Relaxed structures: Fm-3m PbS(100) on R3c Ag3AsS3(11-20)

6 cells of PbS(100) on 2 of Ag3AsS3(11-20), with [01-1] along [1-102]; the film is strained by +4.1% and −0.9% in the plane and −0.3% along its normal. The learned potential PET-MAD placed the film on the substrate, for up to three pairs of terminations. DFT then relaxed up to 6 Å on each side of the interface, with the rest of the substrate held and the rest of the film rigid, and the same atoms of each slab alone.

The interface (60 Ag, 20 As, 48 Pb and 108 S atoms), relaxed in r2SCAN+rVV10:
236
Lattice="-3.0532 7.9772 0 -10.649 -7.9772 0 0 0 64" pbc="T T F"
S -9.632 -3.913 7.599
S -5.834 4.064 7.599
S -7.887 0.233 8.078
S -1.036 0.233 8.078
Ag -11.705 -5.183 8.173
Ag -7.907 2.795 8.173
Ag -11.347 -2.427 8.366
Ag -4.496 -2.428 8.366
Ag -9.972 -0.137 9.318
Ag -3.12 -0.137 9.318
As -8.455 -3.236 9.418
As -4.657 4.741 9.418
S -7.059 -5.064 9.518
S -3.261 2.913 9.518
As -10.354 -7.172 9.783
As -6.556 0.805 9.783
S -12.098 -1.048 10.141
S -5.246 -1.048 10.141
Ag -12.03 -4.182 10.909
Ag -8.232 3.795 10.909
S -9.627 -3.768 11.353
S -5.829 4.209 11.353
S -8.017 0.377 11.499
S -1.166 0.376 11.499
Ag -10.583 1.812 11.68
Ag -3.732 1.812 11.68
Ag -10.289 -1.586 12.279
Ag -3.438 -1.586 12.279
Ag -7.114 -1.595 12.682
Ag -3.317 6.383 12.682
Ag -10.774 -6.376 13.294
S -6.183 -3.733 13.35
Ag -6.976 1.601 13.294
S -2.385 4.244 13.35
S -11.332 0.349 13.476
S -4.481 0.349 13.476
Ag -8.465 -4.213 14.07
Ag -4.668 3.764 14.07
S -8.541 -0.98 15.008
S -1.69 -0.98 15.008
As -11.754 -3.103 15.134
As -4.903 -3.103 15.134
As -9.855 0.886 15.134
As -3.004 0.886 15.134
S -10.44 -4.968 15.261
S -6.642 3.009 15.261
Ag -13.418 -0.225 16.199
Ag -6.566 -0.224 16.199
S -6.38 -3.639 16.793
S -2.582 4.338 16.793
S -11.135 0.255 16.919
S -4.284 0.255 16.919
Ag -8.875 -2.387 16.974
Ag -5.077 5.59 16.974
Ag -9.013 -5.583 17.587
Ag -5.216 2.394 17.587
Ag -8.641 2.394 18.039
Ag -1.79 2.394 18.039
Ag -12.301 -2.387 18.651
Ag -5.449 -2.387 18.651
S -7.709 0.255 18.707
S -0.858 0.255 18.707
S -9.806 -3.639 18.833
S -6.008 4.338 18.833
Ag -9.992 -0.225 19.427
Ag -3.141 -0.225 19.427
S -7.015 -4.968 20.365
S -3.217 3.009 20.365
As -10.227 -7.091 20.492
As -8.328 -3.103 20.492
As -6.429 0.886 20.492
As -4.53 4.875 20.492
S -11.967 -0.98 20.618
S -5.116 -0.98 20.618
Ag -11.891 -4.213 21.556
Ag -8.093 3.764 21.556
S -7.907 0.349 22.15
S -1.056 0.349 22.15
S -9.608 -3.733 22.276
Ag -10.402 1.601 22.332
Ag -3.55 1.601 22.332
S -5.81 4.244 22.276
Ag -10.54 -1.595 22.944
Ag -3.689 -1.595 22.944
Ag -7.114 -1.595 23.396
Ag -3.317 6.383 23.396
Ag -10.774 -6.376 24.009
Ag -6.976 1.601 24.009
S -6.183 -3.733 24.064
S -2.385 4.244 24.064
S -11.332 0.349 24.19
S -4.481 0.349 24.19
Ag -8.465 -4.213 24.784
Ag -4.668 3.764 24.784
S -8.541 -0.98 25.722
S -1.69 -0.98 25.722
As -11.754 -3.103 25.849
As -4.903 -3.103 25.849
As -9.855 0.886 25.849
As -3.004 0.886 25.849
S -10.44 -4.968 25.975
S -6.642 3.009 25.975
Ag -13.418 -0.225 26.913
Ag -6.566 -0.224 26.913
S -6.38 -3.639 27.507
S -2.582 4.338 27.507
S -11.135 0.255 27.634
S -4.284 0.255 27.634
Ag -8.875 -2.387 27.689
Ag -5.077 5.59 27.689
Ag -9.057 -5.612 28.298
Ag -5.377 2.349 28.304
Ag -1.833 2.382 28.806
Ag -8.616 2.5 28.947
Ag -12.323 -2.397 29.366
Ag -5.485 -2.367 29.442
S -9.799 -3.65 29.513
S -0.937 0.177 29.459
S -7.498 0.374 29.486
S -5.944 4.35 29.587
Ag -9.834 -0.198 29.871
Ag -3.372 -0.234 29.996
As -10.292 -7.165 31.236
S -7.042 -4.973 31.156
As -8.351 -3.084 31.204
S -11.784 -0.883 31.189
S -3.276 2.709 31.215
As -4.418 4.713 31.262
S -5.229 -1.048 31.556
As -6.619 0.85 31.573
Ag -11.756 -4.274 31.729
Ag -7.983 3.78 32.019
Ag -2.984 -0.997 32.666
S -9.7 -3.691 32.885
S -8.241 0.173 32.925
S -0.716 -0.044 32.989
S -5.835 4.372 32.977
Ag -10.561 -1.239 33.305
Ag -10.428 1.868 33.342
Ag -2.511 1.811 33.364
S -8.212 -5.501 35.627
Pb -7.193 -2.711 35.568
Pb -4.76 2.762 35.648
Pb -11.462 -3.919 35.722
Pb -3.357 -1.307 35.721
Pb -12.821 0.005 35.691
S -10.258 -1.198 35.765
S -5.819 -0.088 35.771
Pb -8.599 1.268 35.759
S -2.231 1.505 35.806
S -7.713 4.09 35.757
S -3.296 5.251 35.756
S -7.402 -2.611 38.409
Pb -8.441 -5.378 38.544
S -11.261 -4.012 38.535
S -3.15 -1.344 38.528
S -4.885 2.741 38.54
Pb -3.456 5.307 38.547
Pb -9.985 -1.371 38.63
Pb -5.948 -0.015 38.551
S -12.979 0.08 38.591
Pb -7.498 3.967 38.58
S -8.745 1.298 38.66
Pb -1.885 1.321 38.655
S -8.512 -5.325 41.586
Pb -11.305 -3.996 41.586
Pb -7.246 -2.666 41.586
S -10.039 -1.337 41.586
Pb -3.188 -1.337 41.586
Pb -12.831 -0.007 41.586
S -5.98 -0.007 41.586
Pb -8.773 1.323 41.586
S -1.922 1.323 41.586
Pb -4.714 2.652 41.586
S -7.507 3.982 41.586
S -3.448 5.311 41.586
Pb -8.512 -5.325 44.551
S -11.305 -3.996 44.551
S -7.246 -2.666 44.551
Pb -10.039 -1.337 44.551
S -3.188 -1.337 44.551
S -12.831 -0.007 44.551
Pb -5.98 -0.007 44.551
S -8.773 1.323 44.551
Pb -1.922 1.323 44.551
S -4.714 2.652 44.551
Pb -7.507 3.982 44.551
Pb -3.448 5.311 44.551
S -8.512 -5.325 47.515
Pb -11.305 -3.996 47.515
Pb -7.246 -2.666 47.515
S -10.039 -1.337 47.515
Pb -3.188 -1.337 47.515
Pb -12.831 -0.007 47.515
S -5.98 -0.007 47.515
Pb -8.773 1.323 47.515
S -1.922 1.323 47.515
Pb -4.714 2.652 47.515
S -7.507 3.982 47.515
S -3.448 5.311 47.515
Pb -8.512 -5.325 50.48
S -11.305 -3.996 50.48
S -7.246 -2.666 50.48
Pb -10.039 -1.337 50.48
S -3.188 -1.337 50.48
S -12.831 -0.007 50.48
Pb -5.98 -0.007 50.48
S -8.773 1.323 50.48
Pb -1.922 1.323 50.48
S -4.714 2.652 50.48
Pb -7.507 3.982 50.48
Pb -3.448 5.311 50.48
S -8.476 -5.341 53.612
Pb -11.293 -4.001 53.571
Pb -7.234 -2.672 53.571
S -10.002 -1.352 53.612
Pb -3.176 -1.342 53.571
Pb -12.82 -0.013 53.571
S -5.944 -0.023 53.612
Pb -8.761 1.317 53.571
S -1.885 1.307 53.612
Pb -4.703 2.646 53.571
S -7.47 3.966 53.612
S -3.412 5.296 53.612
S -11.162 -4.064 56.34
S -7.103 -2.735 56.34
S -3.044 -1.405 56.34
S -12.688 -0.076 56.34
S -8.63 1.254 56.34
S -4.571 2.584 56.34
Pb -8.634 -5.271 56.379
Pb -10.161 -1.282 56.379
Pb -6.102 0.047 56.379
Pb -2.044 1.377 56.379
Pb -7.629 4.036 56.379
Pb -3.57 5.365 56.379

The strained slab of Fm-3m PbS(100) alone (48 Pb and 48 S atoms), relaxed in r2SCAN+rVV10:
96
Lattice="-3.0532 7.9772 0 -10.649 -7.9772 0 0 0 34.56" pbc="T T F"
Pb -11.174 -4.068 6.942
Pb -7.373 -2.617 6.936
Pb -3.057 -1.41 6.934
Pb -12.956 0.041 6.933
Pb -8.643 1.248 6.937
Pb -4.841 2.7 6.935
S -8.683 -5.248 6.97
S -9.857 -1.426 6.974
S -6.15 0.065 6.971
S -1.739 1.237 6.978
S -7.325 3.894 6.975
S -3.622 5.386 6.975
Pb -8.533 -5.322 9.742
S -11.291 -4.005 9.718
S -7.229 -2.68 9.707
Pb -10.042 -1.339 9.742
S -3.171 -1.345 9.712
S -12.813 -0.019 9.708
Pb -6.001 -0.004 9.744
S -8.761 1.314 9.714
Pb -1.924 1.32 9.746
S -4.692 2.637 9.709
Pb -7.508 3.978 9.745
Pb -3.467 5.312 9.746
S -8.524 -5.325 12.834
Pb -11.317 -3.996 12.834
Pb -7.258 -2.666 12.834
S -10.051 -1.337 12.834
Pb -3.2 -1.337 12.834
Pb -12.844 -0.007 12.834
S -5.992 -0.007 12.834
Pb -8.785 1.322 12.834
S -1.934 1.322 12.834
Pb -4.727 2.652 12.834
S -7.519 3.981 12.834
S -3.461 5.311 12.834
Pb -8.524 -5.325 15.798
S -11.317 -3.996 15.798
S -7.258 -2.666 15.798
Pb -10.051 -1.337 15.798
S -3.2 -1.337 15.798
S -12.844 -0.007 15.798
Pb -5.992 -0.007 15.798
S -8.785 1.322 15.798
Pb -1.934 1.322 15.798
S -4.727 2.652 15.798
Pb -7.519 3.981 15.798
Pb -3.461 5.311 15.798
S -8.524 -5.325 18.763
Pb -11.317 -3.996 18.763
Pb -7.258 -2.666 18.763
S -10.051 -1.337 18.763
Pb -3.2 -1.337 18.763
Pb -12.844 -0.007 18.763
S -5.992 -0.007 18.763
Pb -8.785 1.322 18.763
S -1.934 1.322 18.763
Pb -4.727 2.652 18.763
S -7.519 3.981 18.763
S -3.461 5.311 18.763
Pb -8.524 -5.325 21.728
S -11.317 -3.996 21.728
S -7.258 -2.666 21.728
Pb -10.051 -1.337 21.728
S -3.2 -1.337 21.728
S -12.844 -0.007 21.728
Pb -5.992 -0.007 21.728
S -8.785 1.322 21.728
Pb -1.934 1.322 21.728
S -4.727 2.652 21.728
Pb -7.519 3.981 21.728
Pb -3.461 5.311 21.728
Pb -11.305 -4.001 24.819
Pb -7.247 -2.672 24.819
Pb -3.188 -1.342 24.819
Pb -12.832 -0.013 24.819
Pb -8.773 1.317 24.819
Pb -4.715 2.646 24.819
S -8.488 -5.341 24.86
S -10.015 -1.352 24.86
S -5.956 -0.023 24.86
S -1.898 1.307 24.86
S -7.483 3.966 24.86
S -3.424 5.295 24.86
Pb -8.646 -5.271 27.627
S -11.174 -4.064 27.588
S -7.115 -2.735 27.588
S -3.057 -1.405 27.588
Pb -10.173 -1.282 27.627
S -12.7 -0.076 27.588
Pb -6.114 0.047 27.627
S -8.642 1.254 27.588
Pb -2.056 1.377 27.627
S -4.583 2.583 27.588
Pb -7.641 4.036 27.627
Pb -3.583 5.365 27.627
